Relaxed crystal structures

Cs2SrCl4 (I4/mmm), relaxed in r2SCAN0:
{"group": "I4/mmm", "cell": {"a": 5.62, "c": 17.425}, "sites": [["Cs", "4e", 0, 0, 0.358], ["Sr", "2a", 0, 0, 0], ["Cl", "4c", 0, 0.5, 0], ["Cl", "4e", 0, 0, 0.1637]]}
